Relaxed surfaces of MgCO3 (Pnma)

Miller indices refer to the conventional cell with roughly a = 11.7 Å, b = 7.4 Å, c = 4.4 Å. A slab's termination, or an adsorbate's site, needn't be the most stable one. Unless it was free, the lattice is the bulk crystal's, which may come from another functional.

A (001) slab (24 C, 24 Mg and 72 O atoms), relaxed in r2SCAN+rVV10:
120
Lattice="7.4419 0 0 0 11.6733 0 0 0 30.8269" pbc="T T F"
O 1.86 1.289 8.047
C 1.86 0.101 8.543
O 5.581 1.954 8.733
O 0.726 11.267 8.876
O 2.995 11.267 8.876
O 5.581 6.449 9.16
Mg 0.107 1.518 9.336
Mg 3.614 1.518 9.336
C 5.581 2.947 9.566
O 0.745 8.448 9.942
O 2.976 8.448 9.942
O 4.444 3.351 9.996
O 6.719 3.351 9.996
C 5.581 6.269 10.349
O 1.86 1.956 10.438
C 1.86 8.129 10.455
Mg 0.16 10.197 10.51
Mg 3.561 10.197 10.51
O 4.473 0.351 10.912
O 6.69 0.351 10.912
O 4.466 6.128 11.087
O 6.697 6.128 11.087
C 5.581 0.608 11.531
O 1.86 10.665 11.516
C 1.86 2.363 11.647
O 1.86 7.509 11.619
Mg 3.929 4.367 11.7
Mg 7.234 4.367 11.7
O 4.477 9.234 12.041
O 6.685 9.234 12.041
O 0.747 2.592 12.245
O 2.974 2.592 12.245
Mg 0.036 7.316 12.491
Mg 3.684 7.316 12.491
O 5.581 1.103 12.707
O 5.581 3.94 12.681
C 5.581 9.471 12.655
C 1.86 11.099 12.714
O 0.752 5.374 13.148
O 2.969 5.374 13.148
O 0.748 11.328 13.307
O 2.973 11.328 13.307
O 5.581 6.982 13.649
C 1.86 5.135 13.757
Mg 0.039 1.464 13.868
Mg 3.682 1.464 13.868
C 5.581 3.489 13.871
O 5.581 9.898 13.854
O 0.75 8.368 14.197
O 2.971 8.368 14.197
O 4.474 3.242 14.457
O 6.689 3.242 14.457
O 1.86 1.79 14.849
C 5.581 6.481 14.814
C 1.86 8.104 14.789
Mg 3.742 10.191 14.832
Mg 7.421 10.191 14.832
O 1.86 4.688 14.957
O 4.471 0.37 15.403
O 6.692 0.37 15.403
O 4.471 6.207 15.424
O 6.692 6.207 15.424
O 1.86 10.524 15.87
C 5.581 0.644 16.013
C 1.86 2.267 16.038
Mg 3.742 4.354 15.995
Mg 7.421 4.354 15.995
O 1.86 7.627 15.978
O 4.474 9.079 16.369
O 6.689 9.079 16.369
O 0.75 2.531 16.63
O 2.971 2.531 16.63
O 5.581 4.062 16.973
Mg 0.039 7.301 16.959
Mg 3.682 7.301 16.959
C 5.581 9.326 16.956
C 1.86 10.971 17.07
O 5.581 1.146 17.177
O 0.748 5.491 17.52
O 2.973 5.491 17.52
O 0.752 11.21 17.679
O 2.969 11.21 17.679
C 1.86 5.262 18.113
O 5.581 6.939 18.12
O 5.581 9.777 18.145
C 5.581 3.634 18.172
Mg 0.036 1.479 18.336
Mg 3.684 1.479 18.336
O 0.747 8.429 18.582
O 2.974 8.429 18.582
O 4.477 3.397 18.785
O 6.685 3.397 18.785
Mg 3.929 10.204 19.127
Mg 7.234 10.204 19.127
O 1.86 1.673 19.208
C 1.86 8.2 19.18
O 1.86 4.828 19.311
C 5.581 6.445 19.296
O 4.466 0.292 19.739
O 6.697 0.292 19.739
O 4.473 6.187 19.915
O 6.69 6.187 19.915
Mg 0.16 4.361 20.317
Mg 3.561 4.361 20.317
C 1.86 2.293 20.372
O 1.86 7.793 20.389
C 5.581 0.432 20.478
O 4.444 9.188 20.831
O 6.719 9.188 20.831
O 0.745 2.612 20.885
O 2.976 2.612 20.885
C 5.581 8.784 21.261
Mg 0.107 7.355 21.491
Mg 3.614 7.355 21.491
O 5.581 0.613 21.667
O 0.726 5.43 21.951
O 2.995 5.43 21.951
O 5.581 7.791 22.094
C 1.86 5.938 22.284
O 1.86 7.126 22.78

A (001) slab (40 C, 40 Mg and 120 O atoms), relaxed in r2SCAN+rVV10 with the first 80 atoms held:
200
Lattice="7.4419 0 0 0 11.6733 0 0 0 39.5327" pbc="T T F"
O 4.468 6.234 15.466
O 6.695 6.234 15.466
C 1.86 2.266 15.924
Mg 3.743 4.365 15.949
Mg 7.42 4.365 15.949
O 1.86 10.532 15.866
C 5.581 0.655 15.955
O 1.86 7.625 16.082
O 0.751 2.53 16.524
O 2.97 2.53 16.524
O 4.472 9.143 16.48
O 6.691 9.143 16.48
O 5.581 4.048 16.921
C 1.86 11.018 17.048
O 5.581 1.141 17.137
Mg 0.022 7.309 17.055
Mg 3.699 7.309 17.055
C 5.581 9.407 17.08
O 0.747 5.439 17.538
O 2.974 5.439 17.538
O 0.747 11.276 17.642
O 2.974 11.276 17.642
O 5.581 6.978 18.042
Mg 0.022 1.472 18.125
Mg 3.699 1.472 18.125
C 5.581 3.57 18.1
C 1.86 5.182 18.132
O 5.581 9.885 18.259
O 4.472 3.307 18.7
O 6.691 3.307 18.7
O 0.751 8.367 18.656
O 2.97 8.367 18.656
O 1.86 1.789 19.098
C 5.581 6.492 19.225
Mg 3.743 10.201 19.231
Mg 7.42 10.201 19.231
O 1.86 4.695 19.314
C 1.86 8.103 19.256
O 4.468 0.397 19.714
O 6.695 0.397 19.714
O 4.468 6.234 19.819
O 6.695 6.234 19.819
O 1.86 10.532 20.219
C 5.581 0.655 20.308
C 1.86 2.266 20.277
Mg 3.743 4.365 20.302
Mg 7.42 4.365 20.302
O 1.86 7.625 20.435
O 4.472 9.143 20.833
O 6.691 9.143 20.833
O 0.751 2.53 20.877
O 2.97 2.53 20.877
O 5.581 4.048 21.274
Mg 0.022 7.309 21.407
Mg 3.699 7.309 21.407
C 5.581 9.407 21.432
C 1.86 11.018 21.401
O 5.581 1.141 21.49
O 0.747 5.439 21.89
O 2.974 5.439 21.89
O 0.747 11.276 21.995
O 2.974 11.276 21.995
O 5.581 6.978 22.395
Mg 0.022 1.472 22.478
Mg 3.699 1.472 22.478
C 5.581 3.57 22.453
C 1.86 5.182 22.485
O 5.581 9.885 22.612
O 0.751 8.367 23.009
O 2.97 8.367 23.009
O 4.472 3.307 23.053
O 6.691 3.307 23.053
O 1.86 1.789 23.451
C 5.581 6.492 23.577
C 1.86 8.103 23.609
Mg 3.743 10.201 23.584
Mg 7.42 10.201 23.584
O 1.86 4.695 23.667
O 4.468 0.397 24.067
O 6.695 0.397 24.067
O 1.86 1.245 8.012
C 1.86 0.065 8.53
O 5.581 1.935 8.712
O 0.726 11.237 8.871
O 2.995 11.237 8.871
O 5.581 6.573 9.191
Mg 0.106 1.496 9.3
Mg 3.615 1.496 9.3
C 5.581 2.941 9.53
O 4.443 3.353 9.951
O 6.719 3.353 9.951
O 0.746 8.427 9.967
O 2.975 8.427 9.967
O 1.86 1.943 10.39
C 5.581 6.327 10.369
C 1.86 8.12 10.489
Mg 0.159 10.176 10.518
Mg 3.562 10.176 10.518
O 4.472 0.337 10.892
O 6.691 0.337 10.892
O 4.466 6.15 11.1
O 6.697 6.15 11.1
C 5.581 0.594 11.505
O 1.86 10.661 11.512
C 1.86 2.359 11.595
Mg 3.928 4.376 11.66
Mg 7.235 4.376 11.66
O 1.86 7.527 11.667
O 4.477 9.228 12.072
O 6.686 9.228 12.072
O 0.747 2.591 12.19
O 2.974 2.591 12.19
Mg 0.036 7.312 12.541
Mg 3.685 7.312 12.541
O 5.581 3.925 12.625
O 5.581 1.091 12.682
C 5.581 9.46 12.687
C 1.86 11.073 12.719
O 0.75 5.36 13.132
O 2.971 5.36 13.132
O 0.746 11.293 13.313
O 2.975 11.293 13.313
C 1.86 5.127 13.738
O 5.581 6.976 13.679
Mg 0.025 1.449 13.793
Mg 3.696 1.449 13.793
C 5.581 3.485 13.819
O 5.581 9.873 13.891
O 0.75 8.333 14.279
O 2.971 8.333 14.279
O 4.474 3.241 14.407
O 6.689 3.241 14.407
O 1.86 1.788 14.743
O 1.86 4.691 14.941
C 5.581 6.497 14.858
C 1.86 8.077 14.883
Mg 3.746 10.16 14.876
Mg 7.417 10.16 14.876
O 4.47 0.39 15.36
O 6.692 0.39 15.36
O 4.47 6.227 24.173
O 6.692 6.227 24.173
C 1.86 2.241 24.65
O 1.86 10.527 24.592
C 5.581 0.66 24.675
Mg 3.746 4.323 24.657
Mg 7.417 4.323 24.657
O 1.86 7.625 24.79
O 4.474 9.078 25.126
O 6.689 9.078 25.126
O 0.75 2.497 25.254
O 2.971 2.497 25.254
O 5.581 4.037 25.641
Mg 0.025 7.286 25.74
Mg 3.696 7.286 25.74
C 5.581 9.322 25.713
C 1.86 10.963 25.795
O 5.581 1.139 25.854
O 0.746 5.456 26.22
O 2.975 5.456 26.22
O 0.75 11.197 26.401
O 2.971 11.197 26.401
C 5.581 3.623 26.846
C 1.86 5.237 26.814
O 5.581 6.928 26.851
O 5.581 9.761 26.907
Mg 0.036 1.475 26.992
Mg 3.685 1.475 26.992
O 0.747 8.428 27.343
O 2.974 8.428 27.343
O 4.477 3.392 27.461
O 6.686 3.392 27.461
O 1.86 1.691 27.866
C 1.86 8.195 27.938
Mg 3.928 10.213 27.873
Mg 7.235 10.213 27.873
O 1.86 4.824 28.021
C 5.581 6.43 28.027
O 4.466 0.313 28.433
O 6.697 0.313 28.433
O 4.472 6.173 28.64
O 6.691 6.173 28.64
C 1.86 2.284 29.044
Mg 0.159 4.339 29.015
Mg 3.562 4.339 29.015
O 1.86 7.78 29.143
C 5.581 0.491 29.164
O 0.746 2.591 29.566
O 2.975 2.591 29.566
O 4.443 9.189 29.582
O 6.719 9.189 29.582
C 5.581 8.778 30.002
Mg 0.106 7.333 30.232
Mg 3.615 7.333 30.232
O 5.581 0.736 30.342
O 0.726 5.4 30.662
O 2.995 5.4 30.662
O 5.581 7.771 30.821
C 1.86 5.902 31.003
O 1.86 7.081 31.52
